Relaxed surfaces of Ti2Mn4Al3 (P-3m1)

Miller indices refer to the conventional cell with roughly a = 4.2 Å, c = 7.7 Å. A slab's termination, or an adsorbate's site, needn't be the most stable one. Unless it was free, the lattice is the bulk crystal's, which may come from another functional.

A (02-23) slab (24 Al, 32 Mn and 16 Ti atoms), relaxed in r2SCAN:
72
Lattice="4.2989 0 0 -2.1494 19.4859 0 0 0 25.5132" pbc="T T F"
Mn 0 2.192 7.314
Al 2.149 4.394 7.302
Ti 0 6.742 7.347
Mn 0 14.933 7.349
Mn 2.149 17.315 7.283
Mn 0 19.462 7.313
Ti 0 10.814 7.366
Al 2.149 8.714 7.543
Al 2.149 12.967 7.467
Ti 2.149 2.154 8.915
Mn 2.149 6.467 8.872
Mn 0 8.729 8.908
Mn 0 12.895 8.948
Al 2.149 15.226 8.908
Ti 0 17.292 8.874
Al 2.149 19.474 8.927
Al 0 4.307 8.952
Mn 2.149 10.851 8.955
Mn 0 2.142 10.431
Mn 2.149 4.343 10.429
Al 0 6.624 10.357
Mn 0 19.471 10.435
Ti 2.149 8.698 10.469
Al 0 10.788 10.515
Ti 2.149 12.935 10.542
Mn 2.149 17.294 10.469
Al 0 14.995 10.561
Al 0 17.373 11.921
Ti 0 -0.002 11.957
Al 2.149 2.132 11.957
Ti 0 4.289 11.961
Al 2.149 6.384 12.032
Mn 0 8.608 12.025
Mn 0 12.923 12.045
Mn 2.149 15.151 11.997
Mn 2.149 10.801 12.051
Mn 0 2.154 13.468
Mn 2.149 4.276 13.462
Mn 0 6.47 13.488
Al 2.149 8.694 13.481
Mn 0 19.413 13.517
Ti 0 10.789 13.552
Al 2.149 12.945 13.557
Ti 0 15.079 13.557
Al 2.149 17.19 13.593
Al 0 0.082 14.952
Ti 2.149 2.143 14.972
Al 0 4.29 14.999
Ti 2.149 6.38 15.044
Mn 0 17.27 15.045
Mn 2.149 10.735 15.084
Mn 0 12.935 15.083
Mn 2.149 15.092 15.078
Al 0 8.454 15.156
Mn 0 2.182 16.565
Mn 2.149 4.227 16.558
Mn 0 6.349 16.605
Mn 2.149 8.611 16.641
Al 0 10.771 16.562
Ti 2.149 12.923 16.599
Al 0 15.089 16.587
Ti 2.149 17.272 16.64
Al 0 19.338 16.605
Al 2.149 2.111 18.046
Al 2.149 6.364 17.97
Ti 0 4.266 18.146
Mn 0 0.145 18.164
Ti 0 8.336 18.166
Al 2.149 10.684 18.212
Mn 0 12.886 18.199
Mn 2.149 15.101 18.2
Mn 0 17.248 18.23

A (01-12) slab (24 Al, 32 Mn and 16 Ti atoms), relaxed in r2SCAN:
72
Lattice="4.2989 0 0 0 21.834 0 0 0 25.8765" pbc="T T F"
Mn 0 18.04 7.314
Mn 2.149 16.066 7.563
Mn 0 2.653 7.919
Mn 0 13.728 7.955
Al 2.149 0.973 8.269
Al 2.149 11.816 8.347
Ti 0 20.764 8.39
Ti 0 9.687 8.521
Al 2.149 18.493 8.822
Ti 0 5.697 8.984
Al 2.149 7.68 8.953
Ti 0 16.277 9.126
Al 2.149 3.584 9.189
Al 2.149 14.253 9.463
Mn 0 1.041 9.742
Mn 0 11.965 9.837
Mn 2.149 20.862 10.001
Mn 2.149 9.952 10.136
Mn 0 18.757 10.255
Mn 0 7.872 10.379
Mn 2.149 5.706 10.632
Mn 2.149 16.542 10.689
Al 0 3.473 10.903
Al 0 14.286 11.124
Ti 2.149 1.412 11.198
Ti 2.149 12.241 11.402
Al 0 21.036 11.546
Al 0 10.116 11.706
Ti 2.149 18.953 11.807
Ti 2.149 8.052 11.944
Al 0 5.967 12.08
Al 0 16.873 12.094
Mn 2.149 3.793 12.361
Mn 2.149 14.656 12.501
Mn 0 1.585 12.658
Mn 0 12.455 12.881
Mn 2.149 21.316 12.996
Mn 2.149 10.352 13.218
Mn 0 19.115 13.376
Mn 0 8.144 13.515
Al 2.149 5.97 13.796
Al 2.149 16.898 13.783
Ti 0 3.885 13.932
Ti 0 14.818 14.07
Al 2.149 1.821 14.171
Al 2.149 12.735 14.33
Ti 0 21.53 14.475
Ti 0 10.525 14.679
Al 2.149 19.485 14.752
Al 2.149 8.464 14.974
Mn 0 6.232 15.245
Mn 0 17.229 15.188
Mn 2.149 4.065 15.497
Mn 2.149 15.014 15.621
Mn 0 1.985 15.74
Mn 0 12.909 15.876
Mn 2.149 21.807 16.04
Mn 2.149 10.896 16.135
Al 0 19.518 16.414
Al 0 8.354 16.687
Ti 2.149 17.494 16.751
Al 0 4.257 16.924
Ti 2.149 6.24 16.893
Al 0 15.278 17.055
Ti 2.149 2.251 17.356
Al 0 0.121 17.53
Ti 2.149 13.007 17.487
Al 0 10.964 17.608
Mn 2.149 20.043 17.922
Mn 2.149 9.284 17.957
Mn 0 17.705 18.314
Mn 2.149 15.732 18.562

A (10-13) slab (30 Al, 40 Mn and 20 Ti atoms), relaxed in r2SCAN:
90
Lattice="4.2989 0 0 0 27.4578 0 0 0 23.5526" pbc="T T F"
Al 2.149 9.106 7.225
Al 0 22.835 7.225
Ti 2.149 6.121 7.322
Ti 0 19.85 7.322
Ti 0 13.654 7.368
Ti 2.149 27.383 7.368
Mn 0 1.496 7.476
Al 2.149 3.048 7.519
Mn 0 4.547 7.506
Al 0 10.632 7.509
Mn 2.149 12.138 7.503
Mn 2.149 15.225 7.476
Al 0 16.777 7.519
Mn 2.149 18.276 7.506
Al 2.149 24.361 7.509
Mn 0 25.867 7.503
Mn 0 7.718 7.594
Mn 2.149 21.447 7.594
Mn 2.149 1.443 9.567
Ti 0 3.033 9.573
Mn 2.149 4.658 9.598
Al 0 6.059 9.582
Ti 2.149 10.66 9.64
Mn 0 12.199 9.578
Al 2.149 13.702 9.64
Mn 0 15.172 9.567
Ti 2.149 16.761 9.573
Mn 0 18.387 9.598
Al 2.149 19.788 9.582
Ti 0 24.389 9.64
Mn 2.149 25.928 9.578
Al 0 27.431 9.64
Al 2.149 7.707 9.657
Mn 0 9.14 9.702
Al 0 21.436 9.657
Mn 2.149 22.869 9.702
Al 2.149 3.002 11.64
Al 0 16.731 11.64
Mn 2.149 6.118 11.746
Ti 0 13.707 11.72
Mn 0 19.847 11.746
Ti 2.149 27.436 11.72
Mn 0 1.553 11.807
Ti 0 7.693 11.833
Mn 2.149 9.193 11.775
Al 0 10.7 11.776
Mn 2.149 12.207 11.778
Mn 2.149 15.282 11.807
Ti 2.149 21.422 11.833
Mn 0 22.922 11.775
Al 2.149 24.429 11.776
Mn 0 25.936 11.778
Al 0 4.669 11.912
Al 2.149 18.398 11.912
Al 2.149 7.698 13.913
Ti 2.149 10.74 13.913
Mn 0 12.26 13.85
Al 2.149 13.694 13.895
Al 0 21.427 13.913
Ti 0 24.469 13.913
Mn 2.149 25.989 13.85
Al 0 27.422 13.895
Al 2.149 1.613 13.971
Mn 0 3.013 13.954
Ti 2.149 4.639 13.98
Mn 0 6.228 13.985
Mn 0 9.202 13.975
Al 0 15.341 13.971
Mn 2.149 16.742 13.954
Ti 0 18.368 13.98
Mn 2.149 19.957 13.985
Mn 2.149 22.93 13.975
Mn 2.149 3.124 16.046
Al 0 4.623 16.034
Mn 2.149 9.262 16.05
Al 0 10.768 16.044
Mn 0 13.682 15.959
Mn 0 16.853 16.046
Al 2.149 18.352 16.034
Mn 0 22.991 16.05
Al 2.149 24.497 16.044
Mn 2.149 27.411 15.959
Mn 2.149 6.176 16.076
Mn 0 19.905 16.076
Ti 0 1.55 16.23
Ti 0 7.746 16.184
Ti 2.149 15.279 16.23
Ti 2.149 21.475 16.184
Al 2.149 12.294 16.328
Al 0 26.023 16.328

A (01-11) slab (24 Al, 32 Mn and 16 Ti atoms), relaxed in r2SCAN with the first 28 atoms held:
72
Lattice="4.2989 0 0 0 17.6181 0 0 0 27.7875" pbc="T T F"
Mn 2.149 2.878 11.419
Mn 0 11.687 11.419
Mn 0 4.989 11.804
Mn 2.149 13.798 11.804
Mn 2.149 7.149 12.166
Mn 0 15.958 12.166
Al 2.149 0.563 12.499
Al 0 9.372 12.499
Ti 0 2.622 12.908
Ti 2.149 11.431 12.908
Al 2.149 4.72 13.298
Al 0 13.529 13.298
Ti 0 6.819 13.689
Ti 2.149 15.628 13.689
Al 0 0.069 14.098
Al 2.149 8.878 14.098
Mn 2.149 2.291 14.431
Mn 0 11.1 14.431
Mn 0 4.452 14.793
Mn 2.149 13.261 14.793
Mn 2.149 6.562 15.178
Mn 0 15.371 15.178
Mn 0 8.723 15.54
Mn 2.149 17.532 15.54
Al 0 2.136 15.873
Al 2.149 10.945 15.873
Ti 2.149 4.195 16.282
Ti 0 13.004 16.282
Al 2.149 6.125 7.284
Al 0 14.934 7.284
Mn 0 7.882 7.606
Mn 2.149 16.691 7.606
Mn 0 1.353 7.903
Mn 2.149 10.162 7.903
Mn 2.149 3.451 8.278
Mn 0 12.26 8.278
Mn 0 5.462 8.633
Mn 2.149 14.271 8.633
Al 2.149 7.881 9.209
Al 0 16.69 9.209
Ti 2.149 1.048 9.516
Ti 0 9.858 9.516
Al 0 3.133 9.932
Al 2.149 11.942 9.932
Ti 2.149 5.258 10.256
Ti 0 14.067 10.256
Al 0 7.269 10.703
Al 2.149 16.078 10.703
Mn 0 0.758 11.109
Mn 2.149 9.567 11.109
Al 0 6.305 16.668
Al 2.149 15.114 16.668
Ti 2.149 8.386 17.041
Ti 0 17.195 17.041
Al 2.149 1.608 17.471
Al 0 10.417 17.471
Mn 0 3.947 17.83
Mn 2.149 12.756 17.83
Mn 2.149 5.951 18.198
Mn 0 14.76 18.198
Mn 0 8.083 18.529
Mn 2.149 16.892 18.529
Mn 0 1.632 18.968
Mn 2.149 10.441 18.968
Al 2.149 3.593 19.299
Al 0 12.402 19.299
Ti 0 5.855 19.697
Ti 2.149 14.664 19.697
Al 2.149 7.899 19.891
Al 0 16.708 19.891
Ti 2.149 0.888 20.354
Ti 0 9.697 20.354

A (11-20) slab (30 Al, 40 Mn and 20 Ti atoms), relaxed in r2SCAN:
90
Lattice="7.4459 0 0 0 15.9673 0 0 0 23.2978" pbc="T T F"
Ti 6.291 1.676 7.295
Mn 3.82 2.691 7.297
Al 1.295 3.543 7.331
Al 6.151 4.441 7.331
Mn 3.626 5.292 7.297
Ti 1.155 6.307 7.295
Ti 6.291 9.66 7.295
Mn 3.82 10.675 7.297
Al 1.295 11.526 7.331
Al 6.151 12.425 7.331
Mn 3.626 13.276 7.297
Ti 1.155 14.291 7.295
Al 3.723 0 7.389
Al 3.723 7.984 7.389
Mn 1.304 0.938 7.455
Mn 6.142 7.046 7.455
Mn 1.304 8.922 7.455
Mn 6.142 15.029 7.455
Mn 0.002 2.665 9.445
Mn 7.444 5.319 9.445
Mn 0.002 10.649 9.445
Mn 7.444 13.302 9.445
Al 0 0 9.527
Mn 4.999 0.868 9.489
Ti 2.517 1.77 9.481
Al 4.977 3.423 9.533
Al 2.468 4.561 9.533
Ti 4.929 6.214 9.481
Mn 2.447 7.115 9.489
Al 0 7.984 9.527
Mn 4.999 8.852 9.489
Ti 2.517 9.754 9.481
Al 4.977 11.406 9.533
Al 2.468 12.545 9.533
Ti 4.929 14.197 9.481
Mn 2.447 15.099 9.489
Al 3.723 0 11.649
Mn 1.248 0.862 11.649
Ti 6.21 1.75 11.649
Mn 3.701 2.676 11.649
Al 1.211 3.41 11.649
Al 6.235 4.574 11.649
Mn 3.745 5.308 11.649
Ti 1.236 6.234 11.649
Mn 6.198 7.121 11.649
Al 3.723 7.984 11.649
Mn 1.248 8.846 11.649
Ti 6.21 9.734 11.649
Mn 3.701 10.659 11.649
Al 1.211 11.393 11.649
Al 6.235 12.558 11.649
Mn 3.745 13.292 11.649
Ti 1.236 14.217 11.649
Mn 6.198 15.105 11.649
Al 0 0 13.771
Mn 4.999 0.868 13.809
Ti 2.517 1.77 13.817
Al 4.977 3.423 13.765
Al 2.468 4.561 13.765
Ti 4.929 6.214 13.817
Mn 2.447 7.115 13.809
Al 0 7.984 13.771
Mn 4.999 8.852 13.809
Ti 2.517 9.754 13.817
Al 4.977 11.406 13.765
Al 2.468 12.545 13.765
Ti 4.929 14.197 13.817
Mn 2.447 15.099 13.809
Mn 0.002 2.665 13.853
Mn 7.444 5.319 13.853
Mn 0.002 10.649 13.853
Mn 7.444 13.302 13.853
Mn 1.304 0.938 15.843
Mn 6.142 7.046 15.843
Mn 1.304 8.922 15.843
Mn 6.142 15.029 15.843
Al 3.723 0 15.909
Al 3.723 7.984 15.909
Ti 6.291 1.676 16.003
Mn 3.82 2.691 16.001
Al 1.295 3.543 15.966
Al 6.151 4.441 15.966
Mn 3.626 5.292 16.001
Ti 1.155 6.307 16.003
Ti 6.291 9.66 16.003
Mn 3.82 10.675 16.001
Al 1.295 11.526 15.966
Al 6.151 12.425 15.966
Mn 3.626 13.276 16.001
Ti 1.155 14.291 16.003

A (10-12) slab (24 Al, 32 Mn and 16 Ti atoms), relaxed in r2SCAN with the first 28 atoms held:
72
Lattice="4.2989 0 0 0 21.834 0 0 0 25.2705" pbc="T T F"
Mn 2.149 4.352 10.694
Mn 2.149 15.269 10.694
Ti 0 2.876 11.014
Ti 0 13.793 11.014
Mn 2.149 1.339 11.278
Mn 2.149 12.256 11.278
Al 0 10.862 11.674
Al 0 21.779 11.674
Al 2.149 9.193 11.815
Al 2.149 20.11 11.815
Mn 0 7.798 12.211
Mn 0 18.715 12.211
Ti 2.149 6.262 12.475
Ti 2.149 17.179 12.475
Mn 0 4.786 12.795
Mn 0 15.703 12.795
Al 2.149 3.299 13.106
Al 2.149 14.216 13.106
Mn 0 1.813 13.417
Mn 0 12.73 13.417
Ti 2.149 0.337 13.737
Ti 2.149 11.254 13.737
Mn 0 9.717 14.001
Mn 0 20.634 14.001
Al 2.149 8.322 14.397
Al 2.149 19.239 14.397
Al 0 6.654 14.538
Al 0 17.571 14.538
Mn 0 9.799 7.394
Mn 0 20.716 7.394
Al 2.149 8.293 7.759
Al 2.149 19.21 7.759
Mn 0 6.842 8.014
Mn 0 17.759 8.014
Ti 2.149 5.329 8.222
Ti 2.149 16.246 8.222
Mn 0 3.892 8.639
Mn 0 14.809 8.639
Al 2.149 2.459 8.891
Al 2.149 13.376 8.891
Al 0 0.922 9.097
Al 0 11.839 9.097
Mn 2.149 10.4 9.373
Mn 2.149 21.317 9.373
Ti 0 8.818 9.714
Ti 0 19.735 9.714
Mn 2.149 7.249 10.101
Mn 2.149 18.166 10.101
Al 0 5.826 10.426
Al 0 16.743 10.426
Mn 2.149 5.266 14.866
Mn 2.149 16.183 14.866
Ti 0 3.759 15.194
Ti 0 14.676 15.194
Mn 2.149 2.225 15.599
Mn 2.149 13.142 15.599
Al 0 0.738 15.836
Al 0 11.655 15.836
Mn 2.149 10.229 15.991
Mn 2.149 21.146 15.991
Ti 0 8.802 16.527
Ti 0 19.719 16.527
Mn 2.149 7.138 16.699
Mn 2.149 18.055 16.699
Al 0 5.791 17.204
Al 0 16.708 17.204
Al 2.149 4.218 17.283
Al 2.149 15.135 17.283
Mn 0 2.757 17.55
Mn 0 13.674 17.55
Ti 2.149 0.937 17.799
Ti 2.149 11.854 17.799
